Relaxed point defects in BeSiN2 (Pna21)

Each is one defect in a periodic cell, named by the atoms that it adds and removes. Nearby atoms may have rearranged, and its site needn't be the most stable one. Unless it was free, the lattice is the bulk crystal's, which may come from another functional.

One interstitial Be atom (Be33N64Si32), loosely relaxed in r2SCAN:
129
Lattice="0 5.7412 -9.3459 0 -5.7412 -9.3459 -9.9417 5.7412 0" pbc="T T T"
N -2.077 2.159 -16.951
N -9.556 6.439 -16.955
N -4.519 3.565 -16.919
N -6.98 5.029 -16.88
Si -0.43 -0.721 -16.357
Be -2.893 0.715 -16.363
Be -5.379 2.126 -16.363
Si -7.878 3.598 -16.364
N -0.394 -0.7 -14.608
N -2.904 0.733 -14.595
N -5.391 2.132 -14.6
N -0.424 2.129 -14.577
N -7.847 3.579 -14.62
N -2.868 3.563 -14.613
N -5.353 5.021 -14.557
N -7.897 6.479 -14.547
Be -2.076 -0.719 -14.014
Si -4.546 0.713 -14.04
Si -2.064 2.144 -14.013
Si -7.036 2.152 -14.038
Be -9.527 3.589 -14.015
Be -4.533 3.576 -14
Be -7.053 5.009 -13.989
Si -9.541 6.456 -13.988
N -4.576 0.694 -12.307
N -7.062 2.168 -12.305
N -2.097 2.164 -12.268
N -4.523 3.633 -12.288
N -2.061 5.006 -12.254
N -9.557 6.436 -12.252
N -4.576 6.448 -12.262
N -7.067 7.907 -12.26
N -2.065 -0.736 -12.242
N -9.514 3.604 -12.244
N -7.036 4.995 -12.235
N -9.525 9.344 -12.245
Be -5.354 2.186 -11.756
Be -0.41 -3.592 -11.691
Si -2.908 -2.154 -11.687
Si -5.386 -0.733 -11.73
Si -0.427 -0.73 -11.67
Be -7.891 0.713 -11.736
Be -2.926 0.717 -11.655
Be -0.424 2.148 -11.668
Si -7.872 3.566 -11.661
Si -2.901 3.592 -11.686
Si -5.39 5.021 -11.688
Be -7.871 6.45 -11.669
N -5.311 2.279 -10.08
N -5.341 -0.766 -10.016
N -7.958 0.717 -10.023
N -0.432 -3.604 -9.918
N -2.883 -2.177 -9.94
N -0.399 -0.711 -9.926
N -2.99 0.733 -9.882
N -0.446 2.123 -9.903
N -7.82 3.506 -9.92
N -2.863 3.585 -9.941
N -0.412 5.036 -9.942
N -5.36 5.055 -9.944
N -7.881 6.469 -9.903
N -2.908 6.478 -9.913
N -5.396 7.878 -9.914
N -7.857 9.316 -9.939
Si -2.062 -3.589 -9.358
Be -4.554 -2.152 -9.384
Be -2.118 -0.701 -9.352
Be -6.993 -0.636 -9.431
Si -9.531 0.718 -9.383
Si -4.752 0.761 -9.373
Si -6.91 2.006 -9.408
Si -2.104 2.128 -9.355
Be -9.498 3.565 -9.353
Be -4.54 3.616 -9.398
Be -7.042 4.98 -9.357
Be -2.07 5.018 -9.358
Si -9.527 6.454 -9.353
Si -4.549 6.465 -9.36
Si -7.039 7.899 -9.362
Be -9.538 9.331 -9.36
Be -6.285 0.771 -7.914
N -2.069 -0.739 -7.571
N -2.102 2.162 -7.597
N -9.514 3.596 -7.572
N -4.54 3.607 -7.578
N -7.031 4.99 -7.577
N -2.062 5.004 -7.578
N -9.548 6.44 -7.603
N -4.575 6.437 -7.609
N -7.056 7.93 -7.608
N -9.511 9.36 -7.581
N -4.615 0.676 -7.528
N -7.069 2.157 -7.534
Be -0.418 -3.591 -7.012
Si -2.877 -2.173 -7.012
Si -0.421 -0.723 -7.023
Be -2.889 0.715 -6.993
Be -0.414 2.149 -7.019
Si -7.884 3.592 -6.998
Si -2.897 3.589 -7.015
Si -5.392 5.025 -7.023
Be -7.872 6.461 -7.022
Si -5.312 -0.828 -6.912
Be -8.029 0.757 -6.884
Be -5.312 2.256 -6.891
N -0.395 -0.706 -5.276
N -0.421 2.139 -5.25
N -7.858 3.575 -5.251
N -2.875 3.57 -5.268
N -5.363 5.036 -5.279
N -7.881 6.479 -5.258
N -2.903 0.736 -5.228
N -5.392 2.138 -5.204
Be -2.065 -0.723 -4.672
Si -4.535 0.718 -4.651
Si -7.042 2.163 -4.651
Si -2.055 2.156 -4.674
Be -9.535 3.592 -4.666
Be -4.543 3.596 -4.668
Be -7.049 5.023 -4.682
Si -9.524 6.457 -4.696
N -9.566 6.439 -2.959
N -2.088 2.171 -2.929
N -4.536 3.592 -2.933
N -7.034 4.994 -2.932
Si -0.425 -0.717 -2.346
Be -2.892 0.719 -2.336
Be -5.38 2.154 -2.336
Si -7.883 3.593 -2.337
